Ba3S2Se (P-6m2)

This crystal was derived from Ca3S2Se (P-6m2; itself a randomly generated crystal) by replacing Ca by Ba.

Method
VASP relaxed the cell in PBEsol, with PBE PAW potentials (S, Se, Ba_sv_GW), a 520 eV cutoff, Gaussian smearing of 0.02 eV. That geometry also served for G0W0@PBE (ABINIT) and GLLB-SC (GPAW). A copy was also relaxed with the machine-learned potential PET-MAD-S 1.6.

Computing times, on virtual CPUs of a shared Intel Xeon server
Method | k-points | One run
PBEsol (VASP) | 6×6×2 | not given
GLLB-SC (GPAW) | 6×6×2 | 79 s on 2 CPUs
SCAN (VASP) | 6×6×2 | not given
HSE06@PBE (GPAW) | 4×4×1 | 32 s on 2 CPUs
G0W0@PBE (ABINIT) | 3×3×1 | not given
PET-MAD-S 1.6 | n/a | under 1 s on 1 CPU
One run is the wall time to compute the 6-atom cell from scratch, at fixed geometry with those k-points, plus any analysis of its bands, orbitals and charges, which differs between methods.

The G0W0@PBE k-mesh misses a band edge, which was reached by a step of 0.24 eV along the PBEsol bands. The formation energy's elemental references include the S8 molecule.

Properties
Band gap (eV): PBEsol gives 2.01, G0W0@PBE gives 3.30, GLLB-SC gives 4.31
Formation energy (eV/atom): PBEsol gives −2.071, PET-MAD-S 1.6 gives −2.400
Volume per atom (Å³): PBEsol gives 32.73, PET-MAD-S 1.6 gives 34.12
Mean static permittivity: PBEsol gives 13.6
Bulk modulus (GPa): PBEsol gives 43, PET-MAD-S 1.6 gives 42
Harmonic-mean electron mass (m_e): PBEsol gives 0.601, GLLB-SC gives 0.599
Harmonic-mean hole mass (m_e): PBEsol gives 1.76, GLLB-SC gives 1.07
Long-wavelength refractive index: PBEsol gives 2.28
Shear modulus (GPa): PBEsol gives 22, PET-MAD-S 1.6 gives 22

In PBEsol the gap is indirect; the valence edge is mainly Se p; the conduction edge is mainly Ba d.

Stability
At 0 K, PBEsol finds no imaginary vibration at the zone centre.

Structure
The crystal is hexagonal (P-6m2). Its primitive cell in extended XYZ format, in Å:
6
Lattice="4.4472 0 0 -2.2236 3.8513 0 0 0 11.467" pbc="T T T"
S 2.224 1.284 3.849
S 2.224 1.284 7.618
Ba 0 2.568 2.011
Ba 0 0 5.733
Ba 0 2.568 9.456
Se 0 0 0